Relaxed point defects in NaInCdBr2I2 (Pnma)

Each is one defect in a periodic cell, named by the atoms that it adds and removes. Nearby atoms may have rearranged, and its site needn't be the most stable one. Unless it was free, the lattice is the bulk crystal's, which may come from another functional.

One interstitial In atom (Br16Cd8I16In9Na8, charge +1), relaxed in r2SCAN:
57
Lattice="0 9.3544 -7.209 0 9.3544 7.209 16.5398 0 0" pbc="T T T"
I 10.657 9.411 -5.737
Br 7.133 11.673 -5.294
Br 6.989 7.014 -5.08
I 2.359 9.389 -5.104
Cd 0.971 11.594 -4.001
In 12.488 11.697 -3.913
Na 8.283 9.378 -3.658
Na 8.259 14.022 -3.6
In 4.082 7.011 -3.507
Cd 15.491 7.01 -3.151
I 14.219 4.723 -2.127
I 14.239 9.307 -2.131
Br 9.473 11.682 -2.15
I 14.18 14.078 -2.126
Br 9.511 7.021 -2.04
Br 1.144 16.366 -1.676
Br 1.203 7.005 -1.626
I 5.923 4.775 -1.454
I 5.911 9.254 -1.465
I 5.845 14.106 -1.521
Br 1.286 2.348 -1.432
Br 1.281 11.684 -1.435
Cd 7.446 7.02 -0.479
Cd 7.194 16.369 -0.474
In 12.272 16.368 -0.351
In 12.366 7.014 -0.305
Na 16.525 14.033 -0.01
Na 16.463 4.596 0.054
Na 16.467 9.435 0.06
In 3.775 7.012 0.285
In 4.328 11.76 0.343
In 4.315 2.264 0.35
Cd 9.355 11.687 0.45
Cd 9.355 2.339 0.452
I 10.603 4.656 1.473
Br 15.333 7.016 1.456
I 10.608 9.377 1.477
I 10.644 13.972 1.473
Br 15.332 16.364 1.466
Br 15.366 2.297 1.688
Br 15.375 11.736 1.697
Br 7.133 11.705 1.914
Br 6.929 7.021 2.078
I 2.38 13.984 2.098
I 2.319 4.545 2.17
I 2.325 9.482 2.171
Cd 0.987 11.79 3.209
In 12.489 11.683 3.296
Na 8.254 9.367 3.614
Na 8.285 14.01 3.558
In 3.914 7.013 4.046
Cd 15.459 7.015 4.063
I 14.189 9.311 5.082
Br 9.474 11.7 5.061
Br 9.375 7.02 5.255
I 5.831 9.271 5.691
Na 16.522 9.349 7.201

One interstitial In atom (Br16Cd8I16In9Na8, charge +2, atomic moments summing to 0.7 μB), relaxed in r2SCAN:
57
Lattice="0 9.3544 -7.209 0 9.3544 7.209 16.5398 0 0" pbc="T T T"
Na 16.295 9.401 -7.161
I 10.476 9.329 -5.705
Br 6.953 7.016 -5.146
I 2.092 9.338 -5.045
Cd 1.053 11.75 -4.006
In 12.628 11.417 -3.852
Na 7.979 9.485 -3.743
In 3.968 7.017 -3.549
Na 8.369 13.9 -3.492
Cd 15.959 7.007 -3.273
Br 9.112 7.031 -2.109
Br 9.535 11.511 -2.121
I 13.934 14.036 -2.143
I 14.403 4.875 -1.965
I 14.444 9.172 -1.977
I 5.603 4.626 -1.608
Br 1.393 6.994 -1.566
I 5.579 9.422 -1.623
Br 0.884 16.363 -1.578
I 5.959 14.027 -1.538
Br 1.224 2.23 -1.405
Br 1.25 11.792 -1.405
Cd 6.679 7.031 -0.795
Cd 7.176 16.368 -0.54
In 12.088 16.374 -0.322
In 13.229 7.044 -0.217
Na 0.284 4.61 0.048
Na 0.329 9.394 0.044
Na 16.298 13.965 0.034
In 4.169 2.205 0.369
Cd 9.225 2.237 0.418
In 10.317 7.02 0.399
In 4.176 11.839 0.377
Cd 9.248 11.802 0.427
Br 15.521 7.016 1.52
I 10.479 14.071 1.523
Br 15.094 16.356 1.519
Br 15.364 2.472 1.748
I 10.899 4.31 1.671
Br 7.674 7.033 1.676
I 10.909 9.728 1.695
Br 15.373 11.543 1.737
Br 7.079 2.524 1.898
Br 7.088 11.51 1.891
I 2.527 4.593 2.202
I 2.544 9.436 2.218
I 2.101 14.041 2.171
Cd 1.056 11.63 3.202
In 12.657 11.972 3.347
Na 7.978 13.904 3.47
Na 8.355 9.493 3.718
Cd 15.207 7.017 4.179
In 3.67 7.002 4.283
I 13.954 9.359 5.074
Br 9.527 11.877 5.083
Br 9.391 7.021 5.163
I 5.941 9.348 5.682

Br in place of one Cd atom (Br17Cd7I16In8Na8, charge -1), loosely relaxed in r2SCAN:
56
Lattice="0 9.3544 -7.209 0 9.3544 7.209 16.5398 0 0" pbc="T T T"
I 10.587 9.367 -5.758
I 2.488 9.027 -5.716
Br 7.14 11.743 -5.28
Br 6.969 7.011 -5.066
In 12.831 11.672 -4.187
Na 8.272 4.7 -3.614
Na 8.235 9.366 -3.623
Na 8.27 13.99 -3.59
Br 2.021 10.382 -3.455
In 3.86 7.115 -3.183
Cd 15.38 7.067 -3.12
I 14.086 4.783 -2.095
Br 9.478 11.653 -2.109
I 14.14 14.045 -2.093
I 14.194 9.367 -2.036
Br 9.385 7.037 -1.923
Br 1.049 6.945 -1.671
I 5.878 4.772 -1.579
Br 1.035 16.423 -1.649
Br 1.233 2.379 -1.496
I 5.904 9.347 -1.451
I 5.926 14.023 -1.444
Br 1.463 11.668 -1.15
Cd 7.173 7.029 -0.453
Cd 7.141 16.378 -0.468
In 12.194 16.358 -0.361
In 12.248 7.05 -0.306
Na 16.281 0.15 -0.032
Na 0.051 9.312 0.044
Na 16.495 14.118 0.035
Na 16.519 4.627 0.126
In 4.172 2.592 0.354
Cd 9.358 2.356 0.482
In 4.263 11.679 0.466
Cd 9.315 11.672 0.47
Br 15.143 2.374 1.323
I 10.633 4.666 1.484
Br 15.234 7.025 1.48
I 10.6 13.993 1.479
Br 15.198 16.417 1.493
I 10.653 9.426 1.558
Br 15.403 11.753 1.672
I 2.619 4.949 1.78
Br 7.183 11.675 2.031
Br 7.002 7.002 2.141
I 2.362 14.032 2.127
I 2.341 9.391 2.216
Cd 1.071 11.727 3.129
In 12.528 11.763 3.283
Na 8.252 9.354 3.647
In 3.923 6.886 3.889
Cd 15.402 6.97 4.072
I 14.02 9.257 5.003
Br 9.561 11.727 5.089
Br 9.376 6.986 5.272
I 5.931 9.343 5.763

Br in place of one Cd atom (Br17Cd7I16In8Na8, charge -3), relaxed in r2SCAN:
56
Lattice="0 9.3544 -7.209 0 9.3544 7.209 16.5398 0 0" pbc="T T T"
Na 16.458 9.78 -6.602
I 2.982 8.386 -6.11
I 10.461 9.39 -5.727
Br 7.182 6.933 -5.011
Br 7.069 11.689 -4.986
Br 1.076 11.694 -4.821
In 12.469 11.686 -4.178
Na 8.458 4.672 -3.515
In 3.99 7.072 -3.498
Na 8.225 9.385 -3.465
Na 8.22 13.997 -3.463
Cd 15.527 7.246 -3.275
I 14.41 4.899 -2.236
I 14.01 9.336 -2.077
I 13.999 14.039 -2.085
Br 1.246 7.623 -2.041
Br 1.244 15.754 -2.039
Br 9.527 11.688 -1.94
Br 9.442 16.232 -1.851
Br 9.443 7.157 -1.844
Br 1.045 2.35 -1.397
I 6.278 4.478 -1.325
I 5.856 9.298 -1.343
I 5.861 14.096 -1.342
Br 1.535 11.691 -1.058
Cd 7.12 6.958 -0.434
Cd 7.125 16.44 -0.431
In 12.313 6.913 -0.34
In 12.307 16.448 -0.339
Na 0.029 9.45 -0.101
Na 0.02 13.93 -0.103
Cd 9.041 2.335 0.49
In 3.892 11.704 0.548
Na 16.464 4.266 0.612
Cd 9.559 11.675 0.645
Br 14.12 2.353 0.724
In 3.525 2.341 0.808
I 2.98 5.656 1.105
Br 15.266 6.881 1.34
Br 15.269 16.511 1.332
I 10.448 4.637 1.492
Br 15.127 11.687 1.628
I 10.957 9.409 1.653
I 10.954 13.945 1.653
Br 7.377 11.684 2.076
Br 7.169 7.1 2.197
I 2.066 9.403 2.335
I 2.052 14.002 2.323
Cd 0.721 11.7 3.224
In 12.696 11.676 3.647
In 3.989 6.968 3.715
Na 8.457 9.354 3.694
Cd 15.524 6.778 3.941
I 14.434 9.127 4.997
Br 9.769 11.694 5.179
I 6.283 9.569 5.897

Br in place of one Cd atom (Br17Cd7I16In8Na8, charge -2, atomic moments summing to 0.7 μB), loosely relaxed in r2SCAN:
56
Lattice="0 9.3544 -7.209 0 9.3544 7.209 16.5398 0 0" pbc="T T T"
Na 16.445 9.487 -7.063
I 2.819 8.405 -6.406
I 10.584 9.411 -5.722
Br 7.136 11.726 -5.178
Br 7.068 7.102 -5.092
In 12.739 11.703 -4.145
Br 2.711 10.29 -4.018
Na 8.192 4.707 -3.601
Na 8.246 9.398 -3.539
Na 8.243 14.031 -3.539
In 3.842 7.455 -3.315
Cd 15.431 7.108 -3.124
I 14.175 4.794 -2.141
I 14.09 9.344 -2.07
Br 9.526 11.729 -2.074
I 14.017 14.031 -2.009
Br 9.357 7.019 -1.918
Br 0.994 16.12 -1.838
Br 1.063 7.14 -1.655
I 5.856 4.714 -1.505
Br 1.2 2.355 -1.386
I 5.929 14.128 -1.389
I 5.97 9.37 -1.344
Br 1.342 11.757 -1.115
Cd 7.1 6.961 -0.46
Cd 7.144 16.509 -0.504
In 12.207 6.994 -0.364
In 12.204 16.377 -0.291
Na 16.536 9.472 -0.013
Na 0 13.985 0.039
Na 16.491 4.623 0.174
In 3.877 11.755 0.335
Cd 9.284 2.364 0.495
Cd 9.345 11.73 0.505
In 4.035 2.393 0.665
Br 14.987 2.369 1.255
Br 15.134 7.015 1.437
I 10.584 4.67 1.504
I 10.725 9.442 1.498
Br 15.271 16.419 1.486
I 10.696 13.987 1.582
I 2.593 5.032 1.786
Br 15.288 11.691 1.786
Br 7.207 11.715 2.004
Br 7.056 7.004 2.157
I 2.234 9.389 2.236
I 2.241 13.996 2.322
Cd 0.981 11.693 3.234
In 12.538 11.688 3.412
Na 8.315 9.368 3.556
In 3.863 6.941 3.949
Cd 15.3 6.884 4.021
I 14.153 9.223 5.095
Br 9.573 11.755 5.118
Br 9.435 7.001 5.287
I 6.097 9.503 5.675

I in place of one Cd atom (Br16Cd7I17In8Na8, charge -1), relaxed in r2SCAN:
56
Lattice="0 9.3544 -7.209 0 9.3544 7.209 16.5398 0 0" pbc="T T T"
I 2.798 8.975 -5.593
I 10.615 9.452 -5.617
Br 7.081 11.662 -5.216
Br 7.052 6.984 -5.071
In 12.585 11.667 -3.924
Na 8.336 4.694 -3.587
Na 8.216 9.357 -3.587
I 0.13 11.644 -3.628
Na 8.191 13.987 -3.593
In 3.913 7.104 -3.347
Cd 15.361 7.054 -3.124
I 14.211 4.688 -2.073
Br 9.573 11.678 -2.118
I 13.882 9.174 -1.953
I 13.891 14.164 -1.969
Br 9.422 7.069 -1.912
Br 1.049 7.169 -1.729
Br 1.058 16.172 -1.732
Br 1.227 2.325 -1.5
I 6.051 4.637 -1.502
I 5.919 9.336 -1.443
I 5.897 14.024 -1.441
Br 1.451 11.657 -1.238
Cd 7.156 6.975 -0.476
Cd 7.138 16.385 -0.474
In 12.189 6.868 -0.256
In 12.183 16.464 -0.279
Na 0.19 4.762 -0.005
Na 16.453 9.341 0.031
Na 16.477 14.018 0.029
Na 0.191 18.579 -0.007
In 4.115 2.32 0.325
In 4.349 11.669 0.437
Cd 9.234 2.314 0.478
Cd 9.399 11.679 0.474
Br 15.226 2.291 1.258
Br 15.221 6.946 1.489
I 10.73 9.401 1.51
I 10.717 13.959 1.522
Br 15.218 16.393 1.491
I 10.594 4.537 1.606
I 2.762 4.968 1.681
Br 15.352 11.693 1.689
Br 7.217 11.672 1.968
Br 7.059 7.019 2.135
I 2.303 9.352 2.118
I 2.344 13.985 2.114
Cd 1.073 11.679 3.114
In 12.588 11.677 3.349
Na 8.35 9.306 3.614
In 3.923 6.902 3.852
Cd 15.372 6.938 4.082
I 14.224 9.303 5.131
Br 9.621 11.674 5.113
Br 9.404 6.92 5.297
I 6.05 9.368 5.69

I in place of one In atom (Br16Cd8I17In7Na8, charge +2), loosely relaxed in r2SCAN:
56
Lattice="0 9.3544 -7.209 0 9.3544 7.209 16.5398 0 0" pbc="T T T"
Na 16.339 9.575 -6.936
I 11.053 9.261 -5.604
I 3.273 10.393 -5.353
Br 7.497 11.429 -5.312
Br 6.807 6.861 -5.119
Cd 1.453 12.122 -3.909
In 12.58 11.751 -3.802
In 3.718 7.319 -3.623
Na 8.428 9.255 -3.628
Cd 15.434 7.032 -3.14
I 14.1 4.734 -2.213
I 14.303 9.385 -2.11
Br 9.558 11.681 -2.087
Br 9.193 6.845 -1.955
I 14.496 14.008 -1.991
I 5.518 4.968 -1.884
Br 8.953 16.176 -1.869
I 4.98 14.308 -1.755
Br 1.183 6.976 -1.724
I 5.755 9.279 -1.705
Br 1.22 16.624 -1.526
Br 0.922 2.272 -1.399
Br 1.553 11.672 -1.366
In 12.159 7.042 -0.557
Cd 7.02 7.078 -0.48
Cd 6.753 16.215 -0.475
In 12.033 16.215 -0.516
Na 16.417 4.723 -0.083
Na 0.116 9.256 -0.056
I 4.395 3.038 -0.013
Na 0.045 13.847 0.295
In 4.479 11.615 0.39
Cd 9.702 2.148 0.488
Cd 9.552 11.62 0.517
I 10.85 4.581 1.399
Br 15.278 7.066 1.444
Br 15.488 16.399 1.463
I 10.666 9.251 1.554
I 10.727 13.928 1.625
Br 15.552 11.403 1.678
Br 15.759 2.573 1.945
Br 7.236 11.603 1.885
Br 6.797 6.865 2.074
I 2.529 13.783 2.232
I 2.383 5.352 2.307
I 2.704 9.279 2.268
In 12.555 11.547 3.301
Cd 1.092 11.578 3.268
Na 8.302 4.535 3.363
Na 8.176 9.163 3.521
Na 8.309 13.821 3.629
Cd 15.345 7.012 4.029
In 3.41 7.165 4.258
Br 9.465 11.427 5.088
I 14.122 9.211 5.224
I 5.244 9.01 5.445

I in place of one In atom (Br16Cd8I17In7Na8, charge +1, atomic moments summing to 0.7 μB), relaxed in r2SCAN:
56
Lattice="0 9.3544 -7.209 0 9.3544 7.209 16.5398 0 0" pbc="T T T"
Na 16.424 9.457 -7.11
I 11.023 9.242 -5.656
I 3.216 10.419 -5.353
Br 7.455 11.406 -5.29
Br 15.618 11.645 -5.331
Br 6.866 6.811 -5.133
Cd 1.265 12.031 -3.926
In 12.645 11.687 -3.824
Na 8.238 13.829 -3.757
In 3.756 7.362 -3.605
Na 8.435 9.21 -3.644
Cd 15.455 7.039 -3.119
I 14.086 4.776 -2.159
Br 9.581 11.608 -2.062
I 14.507 14.017 -2.078
I 14.239 9.34 -2.041
I 5.491 5.005 -1.851
Br 9.221 6.828 -1.938
Br 9.069 16.122 -1.905
I 5.25 14.17 -1.8
Br 1.194 7.02 -1.705
I 5.811 9.305 -1.69
Br 0.87 2.337 -1.465
Br 1.288 16.656 -1.522
Br 1.522 11.62 -1.385
In 12.065 16.19 -0.564
Cd 7.05 7.09 -0.482
Cd 6.845 16.193 -0.509
In 12.2 7.028 -0.41
Na 16.402 4.72 -0.007
Na 0.08 9.297 0.009
I 4.313 3.125 0.083
Na 0.102 13.951 0.16
In 4.417 11.662 0.373
Cd 9.657 2.151 0.507
Cd 9.526 11.595 0.535
Br 15.108 7.14 1.434
I 10.801 4.552 1.477
Br 15.468 16.39 1.486
I 10.671 9.262 1.633
Br 15.495 11.585 1.625
I 10.724 13.918 1.599
Br 7.223 11.603 1.899
Br 6.841 6.873 2.067
I 2.536 9.384 2.213
I 2.504 13.889 2.183
I 1.908 5.275 2.429
Cd 1.063 11.674 3.194
In 12.616 11.58 3.314
Na 8.158 9.181 3.584
Na 8.302 13.83 3.615
Cd 15.591 6.99 4.013
In 3.648 7.182 4.142
I 14.131 9.142 5.141
Br 9.5 11.484 5.107
I 5.51 9.104 5.584

Na in place of one Br atom (Br15Cd8I16In8Na9, charge +2), relaxed in r2SCAN:
56
Lattice="0 9.3544 -7.209 0 9.3544 7.209 16.5398 0 0" pbc="T T T"
I 10.568 9.398 -5.732
I 2.484 9.554 -5.069
Br 6.998 7.07 -5.034
Cd 0.807 11.689 -4.15
In 12.54 11.686 -3.818
Na 8.515 9.077 -3.379
Na 8.52 14.318 -3.366
In 4.003 6.962 -3.198
Cd 15.445 6.973 -3.136
Na 4.002 11.687 -2.866
Br 9.403 11.691 -2.276
I 14.08 4.716 -2.162
I 14.25 9.327 -2.124
I 14.245 14.062 -2.133
Br 9.48 6.859 -1.855
Br 1.133 6.964 -1.69
Br 1.136 16.424 -1.694
Br 1.414 11.689 -1.593
Br 0.984 2.345 -1.54
I 5.948 4.703 -1.484
I 5.999 9.326 -1.465
I 5.998 14.052 -1.47
Cd 7.264 6.939 -0.409
Cd 7.236 16.448 -0.412
In 12.432 7.041 -0.271
In 12.437 16.331 -0.27
In 3.773 2.352 -0.203
Na 16.459 4.752 -0.032
Na 0.102 9.305 -0.014
Na 0.108 14.091 -0.02
Na 16.467 18.638 -0.036
Cd 10.158 2.326 0.064
Cd 9.304 11.681 0.354
In 4.476 11.692 0.646
I 10.571 9.387 1.348
I 10.566 13.984 1.337
I 10.547 4.625 1.474
Br 15.353 7.037 1.472
Br 15.531 11.705 1.47
Br 15.358 16.354 1.472
Br 15.256 2.334 1.553
Br 7.167 11.69 1.989
I 2.467 4.486 2.143
I 2.47 9.415 2.148
I 2.489 13.979 2.143
Br 7.011 6.964 2.175
Cd 1.09 11.704 3.044
In 12.655 11.691 2.964
Na 8.28 9.303 3.545
Na 8.287 14.084 3.537
In 4.003 7.068 3.99
Cd 15.446 7.063 4.073
Br 9.738 11.689 4.776
I 14.082 9.319 5.053
Br 9.464 7.187 5.37
I 5.912 9.323 5.721

Na in place of one Br atom (Br15Cd8I16In8Na9, charge +1, atomic moments summing to 0.5 μB), relaxed in r2SCAN:
56
Lattice="0 9.3544 -7.209 0 9.3544 7.209 16.5398 0 0" pbc="T T T"
I 10.807 9.399 -5.711
Br 7.027 6.95 -5.031
I 2.408 9.572 -5.038
Cd 0.69 11.707 -4.101
In 12.375 11.685 -3.851
Na 8.648 8.999 -3.514
In 4.012 6.969 -3.243
Cd 15.474 6.99 -3.14
Na 3.977 11.694 -2.943
Br 9.326 11.684 -2.307
I 14.103 4.725 -2.206
I 14.367 9.361 -2.16
I 14.359 14.032 -2.174
Br 9.48 6.828 -1.829
Br 1.179 6.907 -1.698
Br 1.186 16.479 -1.692
Br 1.064 2.347 -1.554
I 6.025 9.338 -1.571
Br 1.44 11.706 -1.578
I 6.042 14.034 -1.564
I 5.908 4.756 -1.467
Cd 7.26 6.991 -0.407
Cd 7.244 16.393 -0.402
In 12.416 6.973 -0.237
In 12.423 16.399 -0.249
In 3.826 2.349 -0.133
Na 16.433 4.711 -0.05
Na 0.119 9.311 -0.01
Na 0.112 14.089 -0.013
Cd 9.264 11.682 0.32
Cd 9.165 2.319 0.391
In 4.512 11.692 0.566
I 10.534 9.394 1.315
I 10.525 13.979 1.307
Br 15.214 2.344 1.508
I 10.783 4.611 1.488
Br 15.409 7.033 1.458
Br 15.537 11.704 1.493
Br 15.402 16.364 1.458
Br 7.141 11.688 1.99
I 2.52 9.436 2.126
I 2.535 13.959 2.114
I 2.409 4.477 2.157
Br 7.035 7.075 2.172
Cd 1.099 11.704 3.027
In 12.441 11.689 3.071
Na 8.655 5.028 3.703
Na 8.376 9.441 3.669
Na 8.391 13.938 3.666
In 4.013 7.061 3.961
Cd 15.483 7.048 4.069
Br 9.842 11.684 4.909
I 14.114 9.312 5.006
Br 9.465 7.211 5.387
I 5.878 9.27 5.754
Na 16.439 9.33 7.162

Na in place of one I atom (Br16Cd8I15In8Na9, charge +2), loosely relaxed in r2SCAN:
56
Lattice="0 9.3544 -7.209 0 9.3544 7.209 16.5398 0 0" pbc="T T T"
I 10.776 9.298 -5.804
Br 15.875 7.243 -5.477
Br 15.699 11.284 -5.393
Br 7.226 11.61 -5.388
Br 7.056 6.968 -5.089
In 12.398 11.541 -3.888
Na 8.215 13.949 -3.664
Na 8.404 9.235 -3.649
Na 0.429 9.365 -3.59
Cd 0.301 12.842 -3.596
In 4.222 7.146 -3.525
Cd 15.297 6.69 -2.97
Br 9.561 11.644 -2.224
I 14.593 14.045 -2.24
I 14.115 9.138 -2.089
Br 9.411 6.83 -1.952
I 14.172 4.442 -1.898
Br 1.153 7.142 -1.797
Br 1.347 11.375 -1.694
Br 1.229 16.504 -1.668
I 5.665 4.825 -1.637
I 6.027 9.274 -1.596
Br 1.45 2.437 -1.488
I 5.848 14.068 -1.544
In 11.979 16.278 -0.591
Cd 7.214 6.968 -0.488
Cd 7.081 16.366 -0.495
In 12.142 6.879 -0.283
Na 0.261 4.803 -0.155
Na 16.358 9.456 0.172
Na 0.227 14.222 0.217
In 4.395 11.585 0.259
Cd 9.439 2.24 0.356
In 4.472 2.437 0.369
Cd 9.348 11.655 0.388
Br 15.299 6.967 1.401
I 10.643 9.369 1.43
I 10.6 13.986 1.409
I 10.691 4.49 1.537
Br 15.552 11.937 1.706
Br 7.141 11.665 1.867
Br 7.011 6.938 2.094
I 2.311 9.355 2.067
I 2.739 13.938 2.073
I 2.286 4.74 2.194
Cd 1.271 11.75 3.108
In 12.531 11.685 3.122
Na 8.226 9.356 3.512
Na 8.261 13.933 3.579
In 4.089 7.108 3.863
Cd 15.651 7.23 3.952
I 14.1 9.309 5.016
Br 9.592 11.632 4.979
Br 9.305 7.031 5.219
I 5.876 9.376 5.726
Na 0.039 9.52 6.861

Na in place of one I atom (Br16Cd8I15In8Na9, charge +1, atomic moments summing to 0.6 μB), relaxed in r2SCAN:
56
Lattice="0 9.3544 -7.209 0 9.3544 7.209 16.5398 0 0" pbc="T T T"
I 10.735 9.392 -5.743
Br 15.827 7.382 -5.452
Br 15.766 11.585 -5.407
Br 7.196 11.676 -5.378
Br 7.101 6.964 -5.127
In 12.581 11.695 -3.957
In 4.222 7.124 -3.567
Na 8.406 9.269 -3.634
Na 0.341 9.7 -3.563
Cd 0.343 13.36 -3.619
Na 8.257 13.953 -3.643
Cd 15.324 6.853 -2.928
Br 9.621 11.638 -2.224
I 14.242 4.507 -2.004
Br 9.4 6.84 -1.963
I 14.078 9.272 -2.046
Br 1.179 7.376 -1.818
I 5.673 4.809 -1.698
Br 1.238 11.709 -1.682
I 14.052 13.877 -1.732
I 5.999 9.253 -1.602
Br 1.386 2.374 -1.485
I 5.918 14.014 -1.536
Br 1.215 16.431 -1.505
Cd 7.211 6.94 -0.495
Cd 7.185 16.324 -0.539
In 12.12 16.315 -0.461
In 12.23 6.874 -0.302
Na 0.256 4.769 -0.07
Na 16.362 9.422 0.216
In 4.298 11.601 0.197
Na 0.119 14.171 0.191
In 4.461 2.366 0.276
Cd 9.428 2.293 0.387
Cd 9.376 11.632 0.376
Br 15.227 6.883 1.29
I 10.663 9.335 1.434
I 10.662 4.584 1.515
I 10.691 13.889 1.46
Br 7.144 11.633 1.816
Br 15.512 11.842 1.752
I 2.679 4.637 1.945
I 2.368 9.328 2.045
Br 6.972 6.911 2.081
I 2.655 13.903 2.102
Cd 1.24 11.669 3.118
In 12.535 11.546 3.233
Na 8.244 9.304 3.484
Na 8.278 13.927 3.53
Cd 15.658 6.607 3.957
In 3.959 6.996 3.953
I 14.195 8.938 4.739
Br 9.534 11.641 5
Br 9.407 6.963 5.194
I 5.959 9.298 5.654
Na 16.408 9.504 6.837

Na in place of one Cd atom (Br16Cd7I16In8Na9, charge -1), relaxed in r2SCAN:
56
Lattice="0 9.3544 -7.209 0 9.3544 7.209 16.5398 0 0" pbc="T T T"
Na 16.534 9.379 -7.159
I 10.651 9.391 -5.742
Br 7.151 11.689 -5.263
I 2.434 9.345 -5.21
Br 7.048 7.02 -5.088
In 12.756 11.688 -4.128
Na 0.91 11.698 -3.929
Na 8.271 9.377 -3.606
Na 8.274 14.011 -3.608
In 3.944 7.136 -3.316
Cd 15.473 7.018 -3.154
I 14.142 4.756 -2.107
I 14.204 9.331 -2.125
Br 9.535 11.69 -2.123
I 14.202 14.053 -2.127
Br 9.419 7.044 -1.936
Br 1.121 7.03 -1.678
Br 1.122 16.348 -1.682
Br 1.235 2.338 -1.477
I 5.951 4.717 -1.508
I 5.924 9.335 -1.464
I 5.931 14.049 -1.468
Br 1.384 11.695 -1.2
Cd 7.18 7.01 -0.484
Cd 7.176 16.379 -0.485
In 12.234 7.027 -0.343
In 12.235 16.355 -0.344
Na 16.53 4.649 0.049
Na 0.037 9.396 0.007
Na 0.037 13.991 0.006
In 4.121 2.337 0.343
In 4.091 11.697 0.326
Cd 9.334 2.338 0.472
Cd 9.327 11.691 0.459
Br 15.278 2.339 1.453
I 10.645 4.644 1.468
Br 15.254 7.042 1.462
I 10.676 9.415 1.501
I 10.67 13.969 1.504
Br 15.257 16.34 1.462
Br 15.353 11.696 1.74
I 2.453 4.685 1.982
Br 7.18 11.689 1.973
Br 7.05 7.014 2.123
I 2.348 9.379 2.179
I 2.346 14.007 2.182
Cd 1.061 11.693 3.141
In 12.544 11.69 3.318
Na 8.271 9.36 3.598
Na 8.272 14.025 3.594
In 3.951 6.893 3.884
Cd 15.473 7.009 4.055
I 14.158 9.273 5.109
Br 9.563 11.691 5.088
Br 9.418 6.995 5.273
I 5.931 9.307 5.697

Cd in place of one Br atom (Br15Cd9I16In8Na8, charge +1), loosely relaxed in r2SCAN:
56
Lattice="0 9.3544 -7.209 0 9.3544 7.209 16.5398 0 0" pbc="T T T"
I 10.684 9.44 -5.64
I 2.275 9.481 -5.152
Br 6.992 7.134 -4.996
Cd 0.802 11.675 -3.988
In 12.453 11.688 -3.85
Na 8.616 9.042 -3.341
Na 8.601 14.363 -3.327
In 3.96 7.107 -3.237
Cd 15.399 6.976 -3.085
Br 9.382 11.702 -2.227
I 14.111 4.663 -2.118
I 14.18 14.106 -2.058
I 14.133 9.259 -2.044
Br 9.478 6.724 -1.828
Br 1.111 6.979 -1.67
Br 1.14 16.403 -1.663
I 5.787 4.76 -1.614
Br 1.237 11.679 -1.462
Br 1.364 2.332 -1.409
I 6.069 9.232 -1.432
I 6.056 14.145 -1.428
Cd 7.273 6.912 -0.375
Cd 7.232 16.472 -0.366
In 12.353 6.903 -0.176
In 12.373 16.444 -0.206
Na 16.404 4.715 0.002
Na 16.409 18.661 0.002
Na 0.01 9.36 0.063
Na 0.037 14.024 0.06
Cd 6.564 2.298 0.242
In 4.383 11.681 0.266
In 3.637 2.325 0.446
Cd 9.261 2.297 0.432
Cd 9.246 11.699 0.394
I 10.547 9.387 1.333
I 10.552 13.998 1.358
Br 15.337 7.035 1.516
Br 15.327 16.34 1.514
Br 15.282 2.322 1.62
I 10.625 4.55 1.558
Br 15.585 11.704 1.754
Br 7.08 11.694 1.951
I 2.269 4.518 2.06
I 2.548 9.384 2.118
I 2.575 13.98 2.119
Br 7.013 6.917 2.206
Cd 1.29 11.687 3.11
In 12.451 11.681 3.135
Na 8.323 9.419 3.57
Na 8.327 13.951 3.581
In 3.952 6.895 3.936
Cd 15.432 7.045 4.122
Br 9.777 11.676 4.94
I 14.135 9.353 5.079
Br 9.447 7.318 5.412
I 5.733 9.239 5.564

Cd in place of one Br atom (Br15Cd9I16In8Na8, charge -1), relaxed in r2SCAN:
56
Lattice="0 9.3544 -7.209 0 9.3544 7.209 16.5398 0 0" pbc="T T T"
Na 0.109 9.46 -7.069
I 10.599 9.409 -5.633
Br 7.1 11.675 -5.196
Br 7.072 7.021 -5.093
I 2.427 9.497 -4.911
In 12.704 11.712 -4.162
Na 8.373 4.699 -3.616
Na 8.214 9.389 -3.543
Na 8.194 13.989 -3.546
In 3.927 7.058 -3.442
Cd 15.491 7.016 -3.171
Cd 16.438 11.707 -3.038
I 14.31 4.693 -2.15
I 13.955 9.174 -2.121
Cd 2.599 11.668 -2.055
Br 9.543 11.704 -2.094
I 13.959 14.234 -2.118
Br 9.404 7.081 -1.924
Br 1.117 7.111 -1.674
Br 1.131 16.274 -1.668
Br 1.326 2.358 -1.584
I 6.015 4.623 -1.507
I 5.798 9.21 -1.493
I 5.778 14.162 -1.49
Cd 7.149 6.951 -0.486
Cd 7.12 16.429 -0.495
In 12.206 6.879 -0.353
In 12.179 16.519 -0.386
Na 16.32 9.259 -0.014
Na 16.329 14.143 -0.002
Na 0.094 4.598 0.117
In 4.341 11.671 0.404
Cd 9.277 2.321 0.506
In 4.1 2.354 0.494
Cd 9.601 11.707 0.493
Br 15.161 2.355 1.321
Br 15.212 6.929 1.46
I 10.851 9.366 1.498
Br 15.345 11.708 1.504
I 10.87 14.033 1.507
Br 15.22 16.475 1.453
I 10.566 4.617 1.551
I 2.204 14.006 1.936
I 2.17 9.379 1.959
Br 7.44 11.716 1.961
Br 7.066 7.019 2.122
I 2.411 4.547 2.282
Cd 1.026 11.705 3.037
In 12.624 11.684 3.345
Na 8.349 9.355 3.584
In 3.911 6.974 3.77
Cd 15.506 7.033 4.045
I 14.35 9.364 5.072
Br 9.653 11.674 5.14
Br 9.379 6.954 5.282
I 5.981 9.403 5.698
